Relaxed structures: F-43m BAs(110) on R-3m CuAlO2(01-12)

3 cells of BAs(110) on 3 of CuAlO2(01-12), with [1-1-2] along [01-1-1]; the film is strained by +2.7% and +0.4% in the plane and −0.2% along its normal. The learned potential PET-MAD placed the film on the substrate, for up to three pairs of terminations. DFT then relaxed up to 6 Å on each side of the interface, with the rest of the substrate held and the rest of the film rigid, and the same atoms of each slab alone.

The strained slab of F-43m BAs(110) alone (42 As and 42 B atoms), relaxed in r2SCAN+rVV10:
84
Lattice="0 5.8806 0 -8.5029 0 0 0 0 35.84" pbc="T T F"
As -2.037 1.807 6.833
As -7.705 3.767 6.833
As -4.871 5.728 6.833
B -2.88 0.016 7.36
B -0.046 1.977 7.36
B -5.715 3.937 7.36
As -7.659 0.735 8.648
B -5.566 0.762 8.643
As -4.824 2.696 8.648
B -2.731 2.723 8.643
B -8.4 4.683 8.643
As -1.99 4.656 8.648
As -2.016 1.742 10.327
B -8.407 1.751 10.342
As -7.684 3.703 10.327
B -5.572 3.711 10.342
As -4.85 5.663 10.327
B -2.738 5.671 10.342
As -7.683 0.758 12.015
B -5.568 0.76 12.015
As -4.849 2.719 12.015
B -2.733 2.72 12.015
B -8.402 4.681 12.015
As -2.014 4.679 12.015
B -8.402 1.74 13.702
As -2.014 1.738 13.702
As -7.683 3.699 13.702
B -5.568 3.701 13.702
As -4.849 5.659 13.702
B -2.733 5.661 13.702
As -7.683 0.758 15.389
B -5.568 0.76 15.389
As -4.849 2.719 15.389
B -2.733 2.72 15.389
B -8.402 4.681 15.389
As -2.014 4.679 15.389
B -8.402 1.74 17.075
As -2.014 1.738 17.075
As -7.683 3.699 17.075
B -5.568 3.701 17.075
As -4.849 5.659 17.075
B -2.733 5.661 17.075
As -7.683 0.758 18.762
B -5.568 0.76 18.762
As -4.849 2.719 18.762
B -2.733 2.72 18.762
B -8.402 4.681 18.762
As -2.014 4.679 18.762
B -8.402 1.74 20.449
As -2.014 1.738 20.449
As -7.683 3.699 20.449
B -5.568 3.701 20.449
As -4.849 5.659 20.449
B -2.733 5.661 20.449
As -7.683 0.758 22.136
B -5.568 0.76 22.136
As -4.849 2.719 22.136
B -2.733 2.72 22.136
B -8.402 4.681 22.136
As -2.014 4.679 22.136
B -8.402 1.74 23.823
As -2.014 1.738 23.823
As -7.683 3.699 23.823
B -5.568 3.701 23.823
As -4.849 5.659 23.823
B -2.733 5.661 23.823
As -7.687 0.764 25.506
B -5.572 0.768 25.495
As -4.853 2.724 25.506
B -2.737 2.728 25.495
B -8.406 4.688 25.495
As -2.018 4.684 25.506
B -8.406 1.741 27.202
As -1.995 1.71 27.195
As -7.663 3.67 27.195
B -5.572 3.701 27.202
As -4.829 5.63 27.195
B -2.737 5.661 27.202
B -5.717 0.979 28.487
B -2.882 2.939 28.487
B -0.048 4.899 28.487
As -7.705 0.81 28.997
As -4.871 2.771 28.997
As -2.036 4.731 28.997
